Relaxed surfaces of AgZn2InTe4 (I-4)

Miller indices refer to the conventional cell with roughly a = 6.3 Å, c = 12.5 Å. A slab's termination, or an adsorbate's site, needn't be the most stable one. Unless it was free, the lattice is the bulk crystal's, which may come from another functional.

A (100) slab (3 Ag, 3 In, 12 Te and 6 Zn atoms), relaxed in r2SCAN+rVV10 with the first 12 atoms held:
24
Lattice="6.2667 0 0 0 12.4705 0 0 0 23.7653" pbc="T T F"
Te 4.683 4.705 10.192
Te 1.69 1.53 10.299
Te 1.443 7.766 10.333
Te 4.717 10.94 10.44
Zn 3.133 0 11.883
In 0 3.118 11.883
Ag 3.133 6.235 11.883
Zn 0 9.353 11.883
Te 1.549 10.94 13.326
Te 4.824 7.766 13.432
Te 4.576 1.53 13.467
Te 1.584 4.705 13.573
Te 5.272 2.303 7.018
Te 1.183 4.144 7.191
Zn 3.249 3.041 8.688
In 4.114 8.353 8.909
Ag 5.716 0.543 9.006
Zn 0.48 5.762 9.09
Zn 5.786 5.762 14.675
Ag 0.551 0.543 14.76
In 2.153 8.353 14.856
Zn 3.018 3.041 15.077
Te 5.084 4.144 16.574
Te 0.994 2.303 16.747

A (100) slab with CO added as an adsorbate (3 Ag, 1 C, 3 In, 1 O, 12 Te and 6 Zn atoms), relaxed in r2SCAN+rVV10 with the first 14 atoms held:
26
Lattice="6.2667 0 0 0 12.4705 0 0 0 23.7653" pbc="T T F"
Te 5.272 2.303 5.768
Te 1.183 4.144 5.941
Zn 3.249 3.041 7.438
In 4.114 8.353 7.659
Ag 5.716 0.543 7.756
Zn 0.48 5.762 7.84
Te 4.683 4.705 8.942
Te 1.69 1.53 9.049
Te 1.443 7.766 9.083
Te 4.717 10.94 9.19
Zn 3.133 0 10.633
In 0 3.118 10.633
Ag 3.133 6.235 10.633
Zn 0 9.353 10.633
Te 4.511 1.533 12.208
Te 1.623 10.87 12.164
Te 1.668 4.693 12.254
Te 4.781 7.822 12.328
Zn 5.86 5.756 13.371
Ag 0.058 0.069 13.74
In 2.084 8.287 13.704
Zn 3.017 3.039 13.834
C 5.3 11.105 15.012
Te 5.154 4.11 15.263
Te 0.981 2.197 15.363
O 5.144 10.14 15.583

A (100) slab (3 Ag, 3 In, 12 Te and 6 Zn atoms), relaxed in r2SCAN+rVV10 with the first 14 atoms held:
24
Lattice="6.2667 0 0 0 12.4705 0 0 0 23.7653" pbc="T T F"
Te 5.272 2.303 5.768
Te 1.183 4.144 5.941
Zn 3.249 3.041 7.438
In 4.114 8.353 7.659
Ag 5.716 0.543 7.756
Zn 0.48 5.762 7.84
Te 4.683 4.705 8.942
Te 1.69 1.53 9.049
Te 1.443 7.766 9.083
Te 4.717 10.94 9.19
Zn 3.133 0 10.633
In 0 3.118 10.633
Ag 3.133 6.235 10.633
Zn 0 9.353 10.633
Te 4.512 1.528 12.226
Te 1.674 4.68 12.249
Te 1.645 10.84 12.154
Te 4.779 7.827 12.324
Ag 0.51 0.473 13.438
Zn 5.878 5.772 13.359
In 2.092 8.27 13.719
Zn 3.037 3.06 13.854
Te 5.15 4.163 15.273
Te 0.997 2.264 15.426
